Relaxed crystal structures

Cr2W3O12 (Pbcn), relaxed in r2SCAN:
{"group": "Pbcn", "cell": {"a": 12.78, "b": 9.243, "c": 9.323}, "sites": [["Cr", "8d", 0.1192, 0.2499, 0.0356], ["W", "4c", 0, 0.9768, 0.25], ["W", "8d", 0.1452, 0.3987, 0.3786], ["O", "8d", 0.0223, 0.3219, 0.4219], ["O", "8d", 0.0621, 0.1316, 0.8812], ["O", "8d", 0.0964, 0.0889, 0.1697], ["O", "8d", 0.1406, 0.4111, 0.9041], ["O", "8d", 0.1735, 0.3665, 0.1948], ["O", "8d", 0.2417, 0.321, 0.4911]]}

V2W3O12 (Pbcn), relaxed in r2SCAN:
{"group": "Pbcn", "cell": {"a": 12.983, "b": 9.33, "c": 9.412}, "sites": [["V", "8d", 0.1188, 0.2502, 0.0334], ["W", "4c", 0, 0.9749, 0.25], ["W", "8d", 0.1445, 0.3955, 0.3798], ["O", "8d", 0.0247, 0.3187, 0.4265], ["O", "8d", 0.0634, 0.1335, 0.8783], ["O", "8d", 0.0929, 0.0849, 0.1657], ["O", "8d", 0.14, 0.4163, 0.9062], ["O", "8d", 0.1688, 0.3617, 0.1962], ["O", "8d", 0.242, 0.3194, 0.4881]]}

Co2Cr3O12 (Pbcn), relaxed in r2SCAN:
{"group": "Pbcn", "cell": {"a": 11.767, "b": 8.615, "c": 8.644}, "sites": [["Co", "8d", 0.1201, 0.2503, 0.0409], ["Cr", "4c", 0, 0.9768, 0.25], ["Cr", "8d", 0.1469, 0.4048, 0.3779], ["O", "8d", 0.0214, 0.3327, 0.4129], ["O", "8d", 0.0578, 0.1268, 0.8868], ["O", "8d", 0.1018, 0.0896, 0.1824], ["O", "8d", 0.146, 0.4043, 0.8953], ["O", "8d", 0.1833, 0.3708, 0.1965], ["O", "8d", 0.2365, 0.3284, 0.5017]]}

Co2Cr3O12 (P21/c), relaxed in r2SCAN:
{"group": "P2_1/n", "cell": {"a": 8.422, "b": 8.647, "c": 11.761, "beta": 90.86}, "sites": [["Co", "4e", 0.247, 0.0314, 0.1153], ["Co", "4e", 0.2535, 0.4691, 0.8799], ["Cr", "4e", 0.9696, 0.2503, 0.0114], ["Cr", "4e", 0.396, 0.382, 0.1477], ["Cr", "4e", 0.3926, 0.1155, 0.8574], ["O", "4e", 0.3599, 0.434, 0.0167], ["O", "4e", 0.2762, 0.0718, 0.9636], ["O", "4e", 0.0998, 0.8789, 0.0781], ["O", "4e", 0.178, 0.6587, 0.9288], ["O", "4e", 0.0761, 0.1697, 0.116], ["O", "4e", 0.0795, 0.3686, 0.9387], ["O", "4e", 0.4176, 0.8901, 0.1059], ["O", "4e", 0.4187, 0.5789, 0.8166], ["O", "4e", 0.379, 0.1921, 0.1604], ["O", "4e", 0.345, 0.292, 0.8188], ["O", "4e", 0.2746, 0.4772, 0.2314], ["O", "4e", 0.3599, 0.9914, 0.7543]]}

Co2Cr3O12 (R-3), relaxed in r2SCAN:
{"group": "R-3", "cell": {"a": 8.376, "c": 22.049}, "sites": [["Co", "6c", 0, 0, 0.1462], ["Co", "6c", 0, 0, 0.3601], ["Cr", "18f", 0.2822, -0.0012, 0.2493], ["O", "18f", 0.1274, 0.9203, 0.1941], ["O", "18f", 0.1843, 1.0041, 0.3128], ["O", "18f", 0.4542, 0.2078, 0.2354], ["O", "18f", 0.3553, 0.8511, 0.2547]]}

Co2Cr3O12 (Ia-3d), no spin, relaxed in r2SCAN:
{"group": "Ia-3d", "cell": {"a": 11.776}, "sites": [["Co", "16a", 0, 0, 0], ["Cr", "24d", 0.375, 0, 0.25], ["O", "96h", 0.0401, 0.0429, 0.6471]]}

Co2Cr3O12 (P213), relaxed in r2SCAN:
{"group": "P2_13", "cell": {"a": 9.826}, "sites": [["Co", "4a", 0.5852, 0.5852, 0.5852], ["Co", "4a", 0.8571, 0.8571, 0.8571], ["Cr", "12b", 0.6267, 0.4528, 0.2723], ["O", "12b", 0.6466, 0.4901, 0.4341], ["O", "12b", 0.7703, 0.4786, 0.1906], ["O", "12b", 0.5817, 0.29, 0.258], ["O", "12b", 0.5056, 0.5411, 0.2034]]}

Co2Te3O12 (Cmm2), relaxed in r2SCAN:
{"group": "Cmm2", "cell": {"a": 6.455, "b": 6.629, "c": 8.983}, "sites": [["Co", "2a", 0, 0, 0], ["Te", "2a", 0, 0, 0.3206], ["Te", "2a", 0, 0, 0.6526], ["Co", "2b", 0, 0.5, 0.1789], ["Te", "2b", 0, 0.5, 0.8239], ["O", "4d", 0.3054, 0, 0.9825], ["O", "4d", 0.2896, 0, 0.3161], ["O", "4d", 0.2997, 0, 0.6663], ["O", "4e", 0, 0.1948, 0.1581], ["O", "4e", 0, 0.1898, 0.4943], ["O", "4e", 0, 0.1978, 0.8174]]}

Co2TeO6 (P42/mnm), relaxed in r2SCAN:
{"group": "P4_2/mnm", "cell": {"a": 4.418, "c": 8.809}, "sites": [["Te", "2a", 0, 0, 0], ["Co", "4e", 0, 0, 0.3338], ["O", "4f", 0.31, 0.31, 0], ["O", "8j", 0.3038, 0.3038, 0.3312]]}

Ni2Cr3O12 (P21/c), relaxed in r2SCAN:
{"group": "P2_1/n", "cell": {"a": 8.42, "b": 8.744, "c": 11.814, "beta": 90.87}, "sites": [["Ni", "4e", 0.2462, 0.0309, 0.1131], ["Ni", "4e", 0.2543, 0.4699, 0.8784], ["Cr", "4e", 0.9695, 0.2424, 0.0151], ["Cr", "4e", 0.3903, 0.3764, 0.1545], ["Cr", "4e", 0.3952, 0.1131, 0.8631], ["O", "4e", 0.3597, 0.4324, 0.0262], ["O", "4e", 0.2605, 0.0784, 0.9638], ["O", "4e", 0.0955, 0.8825, 0.0807], ["O", "4e", 0.1778, 0.6722, 0.9266], ["O", "4e", 0.0756, 0.1633, 0.1243], ["O", "4e", 0.074, 0.3652, 0.9472], ["O", "4e", 0.4156, 0.8927, 0.0921], ["O", "4e", 0.4303, 0.5806, 0.808], ["O", "4e", 0.3811, 0.1838, 0.1607], ["O", "4e", 0.3548, 0.2829, 0.8176], ["O", "4e", 0.2595, 0.4683, 0.2358], ["O", "4e", 0.3677, 0.9912, 0.7623]]}

Co2Cr3O12 (Pbcn), relaxed in r2SCAN:
{"group": "Pbcn", "cell": {"a": 11.687, "b": 7.994, "c": 7.937}, "sites": [["Co", "8d", 0.0848, 0.7488, 0.1128], ["Cr", "4c", 0, 0.1069, 0.25], ["Cr", "8d", 0.1728, 0.391, -0.0208], ["O", "8d", 0.0807, 0.9827, 0.139], ["O", "8d", 0.073, 0.231, 0.3799], ["O", "8d", 0.0969, 0.5186, 0.0998], ["O", "8d", 0.0782, 0.2699, 0.8544], ["O", "8d", 0.2558, 0.2688, 0.0985], ["O", "8d", 0.249, 0.4978, 0.8625]]}
